Relaxed structures: amorphous SiO2/HfO2 with an oxide layer of 75% Ba and 25% Mo

Each slab has the added oxide between SiO2 below and HfO2 above. Learned potentials melted, quenched and relaxed it. DFT then relaxed only its middle, for up to 12 steps.

A slab (Ba6Hf24Mo2O108Si24), relaxed in r2SCAN:
164
Lattice="10.5 0 0 0 10.5 0 0 0 30" pbc="T T F"
O 8.038 7.598 5.243
O 1.297 8.131 5.328
O 9.515 9.741 5.265
O 1.614 5.299 5.445
O 1.598 0.231 5.492
O 8.597 4.931 5.628
O 2.584 2.646 5.742
O 6.602 9.758 5.722
Si 0.568 9.525 5.826
Si 8.099 9.102 5.872
O 4.185 0.449 6.203
O 0.085 3.268 6.24
Si 8.619 6.443 6.207
Si 1.216 6.733 6.169
Si 2.69 1.112 6.325
Si 1.607 3.85 6.25
O 10.165 6.702 6.608
Si 9.147 3.828 6.704
O 7.977 2.748 6.87
Si 5.559 10.349 6.861
O 2.138 6.81 7.504
O 8.351 9.051 7.484
O 0.426 9.484 7.452
O 6.371 1.012 7.608
O 7.773 6.522 7.579
O 2.039 4.202 7.769
O 2.243 1.185 7.895
O 9.152 0.88 8.07
Si 7.746 1.691 8.065
O 5.19 9.317 8.093
O 9.245 4.48 8.212
Si 9.56 9.828 8.24
Si 2.451 5.575 8.517
O 6.657 4.666 8.839
Si 8.066 5.465 8.76
O 4.051 5.562 8.762
Si 2.458 1.537 9.453
Si 5.568 8.585 9.51
O 7.587 2.16 9.588
Si 5.397 5.382 9.556
O 4.034 2.092 9.697
O 5.784 6.963 9.802
O 9.583 9.45 9.806
O 1.702 5.961 9.9
O 6.955 9.261 9.941
O 2.39 0.027 10.102
O 1.409 2.488 10.089
O 8.498 6.134 10.171
O 4.448 8.934 10.628
O 5.066 4.363 10.83
Si 8.298 9.466 10.793
Si 4.693 2.741 11.014
Si 3.025 9.515 11.132
Si 7.625 1.941 11.2
Si 1.617 6.678 11.392
O 2.003 8.291 11.422
O 8.056 0.355 11.598
O 5.999 1.949 11.582
Si 8.879 6.657 11.694
O 0.019 6.572 11.779
O 8.499 8.277 11.859
O 8.512 2.936 11.99
Ba 0.442 3.588 11.993
O 3.622 2.619 12.244
O 2.528 5.873 12.395
O 3.399 10.35 12.513
O 8.135 5.936 12.885
Si 3.037 1.369 13.142
Ba 4.873 5.656 13.265
O 1.508 1.482 13.473
Ba 6.216 10.146 13.847
O 3.988 1.297 14.469
O 0.097 3.832 14.625
O 5.508 7.729 14.728
Ba 0.999 9.61 14.657
O 9.71 1.01 15.108
O 4.729 3.885 15.133
Ba 8.776 5.745 15.343
O 6.35 1.647 15.381
Si 4.884 2.273 15.439
O 0.307 7.184 15.487
Mo 10.254 2.538 15.753
O 3.002 8.552 16.135
Hf 4.698 7.613 16.466
O 8.916 3.262 16.611
O 3.212 6.044 16.61
O 1.086 2.303 16.987
O 4.335 2.341 16.971
Hf 1.532 7.307 16.968
O 5.791 5.806 17.076
O 6.043 9.183 17.141
Hf 4.2 4.401 17.154
O 0.621 9.127 17.447
Ba 6.923 2.248 17.927
O 0.798 5.9 18.256
O 2.805 3.919 18.754
O 7.912 4.632 18.827
O 5.006 7.673 18.751
O 5.261 0.42 18.883
O 5.283 4.132 18.901
Mo 6.182 9.395 18.903
O 7.783 10.419 18.851
O 2.601 0.633 18.97
Hf 1.496 2.347 18.987
O 7.53 7.659 18.999
O 2.352 7.92 18.986
Hf 6.299 5.917 19.117
Hf 1.207 9.621 19.215
O 0.011 1.016 19.498
O 0.278 3.869 19.839
Si 0.882 5.447 19.774
Hf 3.675 7.662 20.43
O 10.086 9.118 20.36
Hf 8.877 0.413 20.497
Hf 3.94 3.964 20.497
Hf 8.823 4.237 20.477
Hf 3.909 0.637 20.556
O 4.788 5.902 20.608
O 10.072 6.077 20.553
Hf 8.745 7.648 20.568
O 4.99 9.259 20.569
O 4.966 2.293 20.803
O 8.124 2.323 20.752
O 2.159 5.716 20.796
O 2.4 2.357 20.929
O 7.537 5.854 21.015
O 2.429 9.416 21.031
O 7.592 9.329 21.067
O 3.509 0.591 22.634
O 8.759 0.59 22.638
O 3.506 4.091 22.636
O 8.759 4.09 22.64
O 3.509 7.591 22.633
O 8.761 7.589 22.638
O 0.98 0.59 22.826
O 6.231 0.591 22.83
O 0.979 4.091 22.831
O 6.229 4.088 22.83
O 0.98 7.591 22.829
O 6.233 7.589 22.829
Hf 2.095 2.342 23.117
Hf 7.346 2.341 23.122
Hf 2.094 5.842 23.116
Hf 7.346 5.839 23.12
Hf 2.096 9.341 23.115
Hf 7.347 9.34 23.12
Hf 4.759 0.589 24.22
Hf 10.012 0.589 24.221
Hf 4.758 4.088 24.221
Hf 10.009 4.09 24.224
Hf 4.759 7.589 24.217
Hf 10.01 7.59 24.223
O 0.657 2.339 24.644
O 3.464 2.342 24.592
O 5.906 2.339 24.647
O 8.715 2.342 24.597
O 0.656 5.841 24.645
O 3.463 5.845 24.591
O 5.904 5.838 24.642
O 8.713 5.842 24.596
O 0.657 9.341 24.643
O 3.464 9.344 24.59
O 5.906 9.339 24.643
O 8.715 9.343 24.595

A slab (Ba6Hf24Mo2O108Si24), relaxed in r2SCAN:
164
Lattice="10.5 0 0 0 10.5 0 0 0 30" pbc="T T F"
O 6.117 7.909 5.212
O 3.55 8.438 5.151
O 0.806 8.001 5.345
O 8.722 7.001 5.383
O 2.307 5.9 5.592
O 5.354 0.035 5.81
Si 2.321 7.546 5.773
Si 4.986 8.916 5.837
O 6.654 5.325 5.853
Si 7.18 6.887 5.943
O 6.625 2.439 6.214
Si 10.06 7.42 6.249
Si 6.469 0.862 6.735
O 7.717 10.283 6.678
O 0.992 3.598 6.786
Si 6.401 3.985 6.795
Si 1.484 5.181 6.84
O 0.138 6.085 7.01
O 9.618 8.591 7.301
O 4.889 4.062 7.365
O 7.299 7.582 7.428
O 2.421 7.739 7.388
O 4.834 8.659 7.444
Si 8.091 9.01 7.666
O 7.447 4.266 7.995
Si 1.266 2.675 8.12
O 2.571 5.163 8.066
O 0.709 1.144 8.233
Si 3.432 8.661 8.238
O 2.777 10.134 8.23
O 2.889 2.609 8.312
O 6.251 1.048 8.359
Si 3.678 4.028 8.432
Si 1.584 0.16 9.219
O 7.804 9.525 9.189
O 0.497 3.482 9.293
Si 7.538 4.868 9.463
Si 6.778 0.24 9.693
O 3.765 8.122 9.716
O 9.038 5.317 9.757
O 6.349 5.977 9.814
O 4.214 4.263 9.946
O 0.748 9.468 9.979
Si 10.226 4.352 10.412
O 6.797 3.76 10.462
O 5.565 9.964 10.502
O 2.244 0.618 10.627
O 7.606 1.173 10.688
Si 5.551 4.801 10.677
O 0.78 5.392 11.009
Si 4.507 8.802 10.99
O 9.348 3.366 11.337
Si 1.712 9.564 11.473
O 1.153 7.949 11.752
Si 8.355 2.142 11.878
O 5.169 7.638 11.897
Ba 9.115 8.91 11.873
O 3.34 9.398 11.932
O 5.263 5.098 12.235
Si 1.275 6.392 12.232
O 9.536 1.077 12.3
O 2.905 6.129 12.295
Si 4.408 6.429 12.731
Ba 4.18 1.584 12.819
O 0.946 10.171 12.785
O 1.619 2.261 12.911
O 7.345 2.619 12.982
Si 0.45 1.203 13.215
O 6.81 9.992 13.362
O 0.439 5.987 13.503
O 7.682 7.433 13.862
O 4.596 6.604 14.304
O 2.344 8.024 14.515
Mo 6.917 8.814 14.635
O 10.469 1.404 14.717
Ba 7.427 4.674 14.708
Ba 1.064 3.951 14.898
O 4.628 1.896 15.198
Mo 3.576 7.764 15.62
O 5.363 8.603 15.619
O 7.993 9.387 15.88
O 9.331 3.866 16.433
Si 5.231 2.304 16.6
O 3.183 6.389 16.634
Ba 9.055 1.217 16.705
O 6.724 2.994 16.661
O 3.206 9.295 16.744
O 6.469 5.803 16.833
O 4.435 3.647 17.215
O 1.345 4.398 17.474
O 10.121 6.513 17.524
O 1.375 0.963 17.582
O 0.81 8.93 17.64
Si 2.021 9.957 17.662
O 5.385 1.13 17.758
Hf 9.937 4.637 18.093
Hf 6.432 4.489 18.226
Hf 3.102 4.722 18.211
Ba 6.543 7.955 18.195
Hf 0.668 7.365 18.876
O 7.975 2.739 19.081
O 7.926 5.658 19.086
O 4.865 5.588 19.209
O 2.467 6.474 19.221
O 2.576 10.102 19.22
O 7.707 10.185 19.154
O 2.828 2.947 19.304
Hf 6.46 1.314 19.441
O 0.059 3.091 19.525
Hf 1.375 1.535 19.553
O 5.614 3.174 19.891
O 10.46 5.715 20.035
O 9.913 8.264 20.128
O 4.877 8.251 20.285
O 10.225 0.796 20.536
O 5.013 0.802 20.726
Hf 3.787 6.526 20.743
Hf 9.028 2.711 20.799
Hf 8.787 6.326 20.807
Hf 8.818 9.796 20.778
Hf 3.994 2.781 20.923
Hf 3.723 9.726 20.859
O 2.522 1.202 21.299
O 7.75 1.165 21.324
O 3.139 4.617 21.335
O 8.13 4.481 21.406
O 2.547 8.09 21.382
O 7.739 8.074 21.353
O 3.816 2.842 22.992
O 9.065 2.839 22.99
O 3.817 6.331 22.99
O 9.066 6.336 22.99
O 3.819 9.832 22.986
O 9.072 9.834 22.99
O 1.286 2.835 23.181
O 6.537 2.836 23.184
O 1.287 6.334 23.181
O 6.538 6.334 23.187
O 1.292 9.835 23.189
O 6.542 9.833 23.179
Hf 2.403 1.086 23.471
Hf 7.655 1.086 23.466
Hf 2.406 4.585 23.473
Hf 7.655 4.585 23.473
Hf 2.406 8.083 23.468
Hf 7.658 8.084 23.472
Hf 5.068 2.835 24.577
Hf 10.317 2.835 24.575
Hf 5.069 6.333 24.578
Hf 10.32 6.334 24.576
Hf 5.071 9.832 24.57
Hf 10.319 9.834 24.577
O 3.772 1.087 24.942
O 9.02 1.088 24.943
O 9.024 4.592 24.948
O 3.775 8.085 24.941
O 9.026 8.087 24.947
O 0.962 1.086 25
O 6.213 1.082 24.991
O 0.967 4.582 24.998
O 3.773 4.592 24.951
O 6.217 4.581 25.002
O 0.968 8.082 24.998
O 6.218 8.086 24.999

A slab (Ba6Hf24Mo2O108Si24), relaxed in r2SCAN:
164
Lattice="10.5 0 0 0 10.5 0 0 0 30" pbc="T T F"
O 10.174 3.996 5.261
O 0.719 6.55 5.328
O 10.313 9.225 5.421
O 7.575 3.194 5.562
O 2.319 4.42 5.639
O 6.128 1.006 5.738
O 9.475 1.37 5.652
O 4.923 3.544 5.913
Si 0.816 5 5.893
Si 9.132 2.937 5.969
Si 0.765 8.012 6.032
O 2.261 8.677 6.092
Si 6.217 2.586 6.239
O 4.152 6.164 6.181
Si 10.264 0.127 6.305
O 5.412 8.695 6.315
Si 3.755 4.588 6.412
O 3.888 0.28 6.492
O 1.303 0.606 6.521
Si 5.433 10.312 6.633
Si 2.505 10.096 6.894
Si 4.936 7.294 7.058
O 0.504 5.069 7.491
O 6.242 6.45 7.505
O 9.269 3.171 7.573
O 0.287 7.834 7.576
O 9.679 10.195 7.768
O 6.409 2.52 7.865
O 8.171 8.088 7.926
O 3.454 4.271 7.975
O 6.099 10.469 8.116
Si 9.619 8.668 8.326
Si 9.75 4.507 8.358
O 4.032 7.667 8.362
O 8.523 5.543 8.484
Si 7.463 6.754 8.498
O 2.544 9.824 8.486
Si 6.594 1.3 8.926
Si 3.304 8.717 9.374
Si 3.308 4.041 9.53
O 8.075 1.324 9.61
O 2.175 2.855 9.581
O 10.266 4.098 9.831
O 6.785 7.032 9.921
O 9.718 8.513 9.912
O 2.59 5.337 10.212
O 5.612 1.286 10.252
O 4.373 9.51 10.262
O 4.697 3.916 10.407
O 2.214 8.036 10.361
Si 0.829 3.02 10.464
O 0.017 1.648 10.726
Si 8.908 1.344 11.04
Si 4.492 0.422 11.085
O 3.19 1.184 11.505
Si 6.745 6.991 11.514
Si 9.363 8.778 11.465
O 8.767 10.275 11.642
O 1.363 3.785 11.845
Si 2.298 5.156 11.794
O 8.247 7.607 11.947
Si 1.774 8.01 11.918
Si 5.149 4.316 11.956
O 6.442 5.433 11.966
O 5.516 7.78 12.149
O 8.425 2.336 12.176
O 0.325 8.692 12.173
O 1.485 6.439 12.341
O 3.75 5.073 12.54
O 5.104 10.297 12.556
O 2.995 8.64 12.782
O 5.499 3.217 13.021
Si 4.628 8.789 13.081
Ba 9.227 5.218 13.529
Ba 2.343 1.7 13.756
Ba 6.873 1.272 13.866
O 0.999 4.036 14.312
O 9.507 7.933 14.471
O 4.885 8.496 14.611
O 0.728 10.042 14.942
Ba 5.113 5.796 15.273
O 2.499 6.374 15.435
O 7.636 5.56 15.484
O 3.231 3.75 15.605
Mo 9.824 9.178 15.644
O 8.585 10.487 15.588
Mo 1.6 4.907 15.739
O 4.32 1.211 16.036
O 10.414 5.555 16.082
Ba 3.012 9.245 16.406
Hf 8.7 6.32 16.947
O 8.474 8.21 16.937
O 0.561 8.431 17.006
Hf 3.243 2.397 17.112
O 1.68 1.15 17.249
O 1.674 4.149 17.469
Ba 6.584 0.409 17.736
O 7.614 5.735 18.507
O 4.802 5.798 18.515
O 4.479 9.777 18.477
O 4.497 2.949 18.597
O 7.236 2.792 18.655
O 9.924 2.706 18.834
O 10.193 6.17 18.813
O 9.742 9.859 18.809
Hf 0.571 0.942 18.952
Hf 0.618 8.147 19.006
Hf 6.183 4.39 19.123
O 2.442 7.429 19.238
Hf 0.742 4.266 19.307
O 1.862 2.37 19.645
O 1.755 9.889 19.623
Hf 3.774 6.26 20.139
Hf 3.699 9.655 20.204
O 7.484 0.751 20.253
Hf 8.481 2.563 20.312
O 2.403 4.717 20.291
Hf 8.63 6.21 20.348
O 7.627 7.938 20.27
Hf 3.59 2.845 20.435
Hf 8.6 9.645 20.485
O 7.503 4.451 20.67
O 4.393 0.993 20.8
O 4.896 4.439 20.819
O 10.13 7.959 20.812
O 10.016 1.007 20.856
O 10.02 4.477 20.866
O 4.632 7.969 20.861
O 3.581 2.729 22.498
O 8.831 2.731 22.503
O 3.572 6.215 22.501
O 8.822 6.215 22.503
O 3.579 9.719 22.5
O 8.831 9.719 22.501
O 0.855 2.721 22.693
O 6.106 2.724 22.695
O 0.849 6.217 22.697
O 6.098 6.223 22.702
O 0.855 9.715 22.689
O 6.101 9.72 22.696
Hf 4.991 0.973 22.984
Hf 10.242 0.968 22.983
Hf 4.985 4.471 22.988
Hf 10.232 4.467 22.988
Hf 4.985 7.97 22.988
Hf 10.237 7.966 22.985
Hf 2.322 2.72 24.081
Hf 7.574 2.723 24.085
Hf 2.317 6.215 24.085
Hf 7.569 6.22 24.088
Hf 2.321 9.716 24.081
Hf 7.572 9.72 24.082
O 3.613 0.972 24.449
O 8.865 0.972 24.449
O 1.174 0.966 24.508
O 6.425 0.972 24.511
O 1.167 4.467 24.515
O 3.609 4.469 24.459
O 6.418 4.471 24.517
O 8.859 4.471 24.464
O 1.17 7.969 24.513
O 3.61 7.968 24.456
O 6.42 7.975 24.518
O 8.861 7.968 24.454

A slab (Ba6Hf24Mo2O108Si24), relaxed in r2SCAN:
164
Lattice="10.5 0 0 0 10.5 0 0 0 30" pbc="T T F"
O 3.506 0.895 5.135
O 6.03 0.002 5.262
O 0.724 1.404 5.285
O 8.492 1.073 5.363
O 3.828 8.836 5.574
Si 4.524 10.298 5.798
Si 2.151 1.126 6.018
Si 9.848 1.529 6.142
O 1.508 7.546 6.135
Si 7.138 0.727 6.208
O 4.62 3.964 6.247
O 7.426 4.479 6.191
O 1.972 4.996 6.344
O 9.909 5.659 6.425
O 9.697 3.078 6.549
Si 2.565 8.672 6.618
O 1.912 10.171 6.74
O 6.497 2.115 6.778
Si 6.124 3.7 6.85
Si 0.924 6.165 6.809
O 2.488 2.455 6.914
Si 3.104 3.962 6.914
Si 8.919 4.444 6.897
O 4.598 0.019 7.436
O 7.571 10.186 7.391
O 9.974 0.565 7.455
O 5.051 6.527 7.566
O 3.237 8.404 8.092
Si 8.942 10.105 8.273
O 6.092 4.233 8.393
O 3.309 4.565 8.379
O 0.801 6.593 8.378
O 8.658 4.427 8.515
O 9.435 8.549 8.508
Si 4.629 5.601 8.697
Si 4.135 9.627 8.721
Si 7.356 4.458 9.434
Si 10.428 7.559 9.398
O 3.22 0.138 9.615
O 5.402 9.159 9.609
O 8.637 0.326 9.673
O 7.077 5.896 10.036
O 4.666 5.763 10.298
O 0.858 8.498 10.349
O 7.315 3.298 10.549
O 9.715 6.593 10.487
Ba 2.284 4.504 11.113
Si 3.127 0.376 11.212
Si 5.606 9.212 11.22
Si 8.422 0.184 11.251
Si 6.171 6.174 11.415
O 3.303 1.925 11.642
O 9.44 4.306 11.628
O 6.987 10.014 11.606
O 1.637 0.014 11.717
O 5.634 7.698 11.783
Si 0.622 9.276 11.769
O 4.349 10.01 11.837
O 8.734 1.625 11.918
Si 8.281 3.172 11.87
Si 9.191 5.94 11.9
O 9.543 9.701 11.859
O 7.695 6.385 12.267
O 5.592 5.042 12.468
O 2.127 6.47 12.496
Si 3.637 2.329 13.245
O 10.067 6.321 13.198
O 0.759 8.562 13.197
O 5.271 2.497 13.25
O 7.61 3.537 13.268
O 2.991 3.781 13.47
Si 6.048 3.89 13.597
Si 1.052 6.967 13.565
O 3.888 9.136 14.234
O 3.094 1.258 14.297
Ba 4.079 6.565 14.263
Ba 8.352 8.664 14.569
O 5.763 4.39 15.062
O 1.483 6.832 15.087
O 6.609 6.936 15.123
Mo 3.619 10.095 15.646
O 7.709 0.367 15.814
O 1.914 10.183 16.148
O 4.803 0.89 16.163
Ba 3.352 3.436 16.189
Ba 10.164 1.191 16.447
Mo 6.441 6.175 16.709
O 4.726 5.814 16.926
O 9.225 8.506 16.915
O 4.243 8.859 16.878
Hf 6.607 1.326 17.062
O 7.876 5.168 17.078
O 1.116 3.075 17.376
Ba 1.18 7.978 17.52
O 8.158 2.503 17.552
O 5.329 2.884 17.708
O 6.597 7.754 17.664
Hf 8.338 8.936 18.589
O 6.5 10.478 18.666
O 9.706 10.461 18.777
Hf 8.25 3.939 18.895
O 10.065 5.035 18.949
Hf 5.01 8.802 18.893
O 3.254 9.757 19.047
O 6.442 5.117 19.078
Hf 1.051 3.541 19.216
O 3.054 4.397 19.204
Hf 5.012 3.58 19.469
O 9.416 7.764 19.687
O 4.453 7.133 19.849
O 9.709 2.685 19.881
O 1.588 1.76 19.958
O 6.908 2.712 20.044
O 1.505 7.057 19.984
O 6.784 8.197 20.042
O 4.5 1.892 20.4
Hf 10.154 0.806 20.497
Hf 2.994 0.447 20.561
Hf 6.437 0.863 20.644
Hf 2.969 5.932 20.587
Hf 10.181 6.23 20.568
Hf 6.435 6.357 20.639
O 8.256 5.298 20.983
O 8.26 0.023 21.054
O 1.24 4.777 21.125
O 4.898 9.99 21.065
O 4.846 4.947 21.155
O 1.214 10.086 21.163
O 3.024 0.877 22.748
O 10.028 0.879 22.744
O 3.015 6.129 22.741
O 6.52 6.128 22.736
O 10.03 6.128 22.741
O 6.527 0.878 22.75
O 3.027 3.601 22.941
O 6.531 3.602 22.938
O 10.029 3.601 22.943
O 3.022 8.852 22.942
O 6.524 8.852 22.933
O 10.023 8.853 22.936
Hf 1.277 4.719 23.229
Hf 4.777 4.718 23.222
Hf 8.28 4.716 23.225
Hf 1.273 9.97 23.229
Hf 4.774 9.969 23.232
Hf 8.275 9.97 23.228
Hf 3.028 2.132 24.332
Hf 6.529 2.135 24.332
Hf 10.029 2.13 24.332
Hf 3.02 7.38 24.326
Hf 6.522 7.382 24.321
Hf 10.023 7.383 24.326
O 1.276 0.838 24.704
O 4.777 0.839 24.705
O 8.282 0.839 24.702
O 1.274 6.089 24.703
O 4.77 6.089 24.691
O 8.273 6.091 24.692
O 1.28 3.281 24.759
O 4.781 3.281 24.752
O 8.278 3.282 24.759
O 1.269 8.532 24.756
O 4.775 8.529 24.754
O 8.27 8.531 24.753

A slab (Ba6Hf24Mo2O108Si24), relaxed in r2SCAN:
164
Lattice="10.5 0 0 0 10.5 0 0 0 30" pbc="T T F"
O 4.682 3.587 5.314
O 3.889 1.062 5.398
O 7.399 4.626 5.426
O 5.248 6.187 5.392
O 4.439 8.883 5.488
O 0.279 1.008 5.831
O 2.062 2.992 5.751
Si 5.783 4.693 5.809
Si 3.622 2.554 6.037
O 9.86 3.636 6.002
O 8.658 9.953 6.087
O 9.553 6.292 6.16
Si 5.192 7.603 6.186
Si 4.602 10.347 6.196
Si 0.587 2.57 6.323
Si 8.778 4.847 6.327
O 6.201 0.14 6.363
O 6.732 8.081 6.463
O 0.325 8.695 6.598
Si 10.162 10.208 6.628
Si 7.301 9.563 6.866
Si 10.303 7.266 7.252
O 5.727 4.439 7.402
O 4.367 7.405 7.557
O 3.867 2.398 7.657
O 4.069 10.345 7.741
O 0.714 2.523 7.938
O 8.222 4.952 7.873
O 1.017 6.368 7.868
O 10.142 0.188 8.182
O 9.318 7.638 8.496
O 7.586 9.566 8.468
Si 6.739 4.906 8.559
Si 4.22 1.172 8.683
Si 10.347 1.604 8.95
Si 4.479 6.776 9.03
O 5.725 1.373 9.137
O 3.126 5.85 9.33
O 5.95 6.121 9.3
Si 1.512 6.176 9.4
O 6.836 3.67 9.62
O 9.528 2.785 9.716
O 3.333 1.164 10.016
O 0.994 7.635 10.021
O 4.254 8.013 10.036
Si 9.896 8.013 9.993
Si 7.841 9.958 10.014
O 0.649 4.972 10.082
O 0.801 0.961 10.184
Si 6.524 2.204 10.29
O 9.387 9.513 10.379
O 7.731 1.03 10.451
Si 10.055 3.947 10.758
O 6.843 8.994 10.818
Si 2.16 0.612 10.984
O 9.229 7.161 11.139
O 8.74 4.7 11.348
Si 3.59 8.204 11.516
O 2.681 9.617 11.466
O 5.744 2.451 11.65
O 0.298 3.233 11.984
O 2.895 6.913 12.094
Si 8.571 6.121 12.162
O 6.965 6.632 12.217
Si 6.594 8.272 12.262
O 2.111 1.399 12.426
O 4.959 8.494 12.425
Ba 4.773 4.793 12.626
Si 1.398 2.765 13.084
Ba 4.978 0.551 13.273
O 2.49 3.863 13.409
O 7.386 9.032 13.386
O 9.299 6.15 13.557
Ba 9.38 10.381 14.001
O 7.173 1.459 14.272
Ba 1.45 6.305 14.261
O 0.494 2.242 14.375
O 6.396 4.326 14.771
O 4.128 7.377 14.823
O 0.624 8.966 15.23
O 4.87 2.19 15.339
Mo 6.602 2.678 15.42
O 8.65 3.154 15.543
O 5.502 9.625 15.481
Si 10.256 3.065 15.674
O 0.348 4.526 15.79
Ba 8.396 5.838 15.88
Mo 4.514 8.396 16.163
O 3.113 9.524 16.682
O 0.042 2.022 16.926
O 2.594 7.037 16.983
Hf 1.214 8.627 16.994
O 5.699 7.465 17.231
Ba 2.974 1.587 17.333
O 6.72 2.43 17.257
O 10.198 7.325 17.282
O 0.748 10.195 18.395
O 5.036 10.451 18.581
O 4.708 5.351 18.728
Hf 10.109 1.433 18.789
O 1.003 5.307 18.805
O 8.057 5.591 18.777
Hf 2.844 6.363 18.803
O 8.05 8.064 18.805
O 8.186 0.55 18.86
Hf 6.265 1.477 18.973
Hf 6.274 6.939 19.131
Hf 9.817 6.866 19.136
O 4.422 2.508 19.22
O 1.46 7.798 19.37
O 1.379 2.304 19.465
O 4.182 7.75 19.532
O 9.517 3.117 19.763
O 6.625 3.036 20.259
Hf 0.944 4.034 20.281
Hf 4.761 4.103 20.271
Hf 1.031 9.495 20.346
Hf 4.686 9.523 20.302
Hf 8.11 9.487 20.255
Hf 8.089 4.356 20.357
O 6.388 8.334 20.575
O 9.805 8.312 20.568
O 9.968 0.332 20.748
O 2.855 5.015 20.667
O 6.363 0.323 20.811
O 6.33 5.549 20.801
O 9.855 5.464 20.84
O 2.851 10.34 20.77
O 1.113 4.27 22.46
O 4.612 4.269 22.459
O 8.107 4.271 22.462
O 1.123 9.52 22.456
O 4.624 9.519 22.461
O 8.118 9.521 22.457
O 1.116 1.549 22.65
O 4.617 1.548 22.657
O 8.116 1.552 22.654
O 1.117 6.798 22.654
O 4.619 6.799 22.656
O 8.118 6.799 22.655
Hf 2.866 0.435 22.94
Hf 6.367 0.435 22.943
Hf 9.866 0.436 22.936
Hf 2.867 5.685 22.941
Hf 6.366 5.684 22.944
Hf 9.866 5.685 22.943
Hf 1.113 3.021 24.043
Hf 4.613 3.023 24.045
Hf 8.113 3.021 24.047
Hf 1.12 8.273 24.042
Hf 4.621 8.272 24.046
Hf 8.12 8.272 24.044
O 2.862 4.32 24.417
O 6.357 4.317 24.42
O 9.859 4.317 24.416
O 2.871 9.571 24.417
O 6.372 9.568 24.419
O 9.869 9.568 24.409
O 2.861 1.877 24.466
O 6.365 1.874 24.471
O 9.866 1.874 24.467
O 2.869 7.129 24.466
O 6.371 7.125 24.471
O 9.87 7.126 24.47

A slab (Ba6Hf24Mo2O108Si24), relaxed in r2SCAN:
164
Lattice="10.5 0 0 0 10.5 0 0 0 30" pbc="T T F"
O 6.337 0.711 5.24
O 6.951 3.549 5.171
O 4.456 2.57 5.541
O 8.089 6.135 5.496
O 9.718 8.455 5.553
Si 6.037 2.273 5.682
O 7.079 8.586 5.723
O 1.895 8.942 5.705
O 0.237 0.528 5.848
Si 7.242 4.876 6.143
Si 8.378 7.651 6.088
Si 0.393 9.435 6.147
O 2.039 2.406 6.178
O 3.613 6.975 6.232
O 4.548 9.423 6.212
Si 6.135 9.835 6.162
O 5.799 5.492 6.537
Si 3.227 8.515 6.56
O 9.952 2.892 6.669
Si 0.662 1.818 6.754
Si 3.451 2.865 6.797
O 3.433 4.455 7.079
Si 4.321 5.8 7.103
O 6.229 2.314 7.28
O 8.01 4.345 7.488
O 8.595 7.397 7.676
O 6.647 10.227 7.659
O 0.296 9.447 7.76
Si 8.977 3.139 7.951
O 2.76 8.645 8.134
O 3.767 2.085 8.214
Si 6.831 1.205 8.28
O 0.946 1.65 8.364
O 8.358 1.677 8.383
O 4.397 6.359 8.599
Si 1.286 8.733 8.821
O 0.512 7.299 8.998
Si 9.3 7.315 9.154
O 9.819 3.476 9.304
O 5.989 1.488 9.642
Si 4.348 1.568 9.632
Si 0.586 2.493 9.671
O 3.871 0.042 9.783
O 8.772 8.736 9.881
O 1.733 3.587 9.984
O 8.916 6.081 10.036
Si 4.47 6.43 10.204
O 1.654 9.321 10.318
O 3.739 7.821 10.538
Si 3.263 9.351 10.676
O 0.315 1.444 10.832
O 3.701 5.155 10.807
O 3.941 2.528 10.885
O 5.95 6.482 10.889
Si 2.88 3.795 11.134
O 6.402 9.531 11.242
Si 8.02 9.17 11.252
Ba 9.928 4.893 11.834
O 8.803 10.448 11.857
Si 9.933 1.126 12.195
O 8.007 7.8 12.191
O 3.753 9.673 12.2
Si 6.601 6.95 12.312
O 9.198 2.533 12.5
O 2.139 3.879 12.521
Si 5.39 9.517 12.603
Ba 6.666 2.313 13.021
O 5.542 7.931 13.091
O 6.948 5.609 13.169
O 0.451 0.569 13.297
O 5.776 0.143 13.597
Ba 1.291 8.789 14.018
Ba 1.6 2.522 14.587
O 3.385 6.634 14.685
O 8.284 1.223 14.829
Si 7.085 5.341 14.825
O 8.666 5.556 15.136
O 6.452 3.925 15.155
O 6.24 6.583 15.532
O 3.568 1.252 15.639
O 4.305 9.113 15.729
Mo 4.526 7.272 15.783
O 9.72 9.513 15.751
O 0.648 7.237 16.052
Mo 9.01 0.614 16.258
O 0.854 4.282 16.418
O 1.893 9.761 16.413
Si 3.399 10.367 16.405
O 10.319 1.794 16.649
Hf 9.975 5.727 16.639
Ba 5.416 2.469 17.194
O 4.072 6.725 17.327
O 7.588 0.701 17.362
Hf 0.341 8.73 17.421
O 3.989 0.091 17.907
O 9.121 4.224 17.86
O 9.445 7.214 18.038
Hf 0.464 3.263 18.125
O 9.707 10.178 18.215
O 1.67 1.885 19.146
O 1.024 4.969 19.072
O 6.94 5.567 19.076
O 1.513 8.974 19.164
O 7.048 2.056 19.34
O 7.383 9.064 19.45
Hf 8.353 0.413 19.505
Hf 8.005 3.94 19.612
O 9.644 2.485 19.735
Hf 8.14 7.068 19.698
Hf 3.216 10.114 19.66
O 4.658 3.272 19.842
O 4.31 8.5 20.049
O 9.131 5.275 20.528
Ba 4.567 5.731 20.511
O 4.664 0.405 20.777
O 9.769 7.573 20.778
O 9.897 0.139 20.851
Hf 0.72 1.854 20.881
Hf 5.745 2.143 20.929
Hf 0.568 5.589 20.895
Hf 0.572 8.962 20.996
Hf 5.964 9.165 20.956
O 1.945 0.165 21.348
O 6.868 7.362 21.348
O 7.152 0.337 21.372
O 7.06 3.658 21.436
O 1.43 3.759 21.442
O 1.786 7.199 21.41
O 0.55 2.015 23.065
O 5.799 2.015 23.072
O 0.55 5.516 23.067
O 5.8 5.515 23.073
O 0.551 9.014 23.067
O 5.801 9.014 23.072
O 3.078 2.01 23.267
O 8.326 2.01 23.268
O 3.078 5.51 23.266
O 8.327 5.511 23.267
O 3.079 9.01 23.264
O 8.328 9.009 23.268
Hf 1.965 7.26 23.55
Hf 1.966 0.26 23.551
Hf 7.215 0.259 23.556
Hf 1.965 3.76 23.55
Hf 7.214 3.76 23.556
Hf 7.214 7.26 23.556
Hf 4.551 2.009 24.657
Hf 9.803 2.01 24.651
Hf 4.55 5.509 24.656
Hf 9.802 5.51 24.652
Hf 4.55 9.008 24.655
Hf 9.803 9.008 24.654
O 0.597 0.264 25.024
O 5.846 0.262 25.029
O 0.597 3.761 25.022
O 5.846 3.762 25.03
O 0.598 7.263 25.024
O 5.846 7.263 25.03
O 3.406 0.26 25.079
O 8.658 0.26 25.079
O 3.405 3.761 25.078
O 8.658 3.76 25.078
O 3.405 7.26 25.077
O 8.657 7.259 25.081
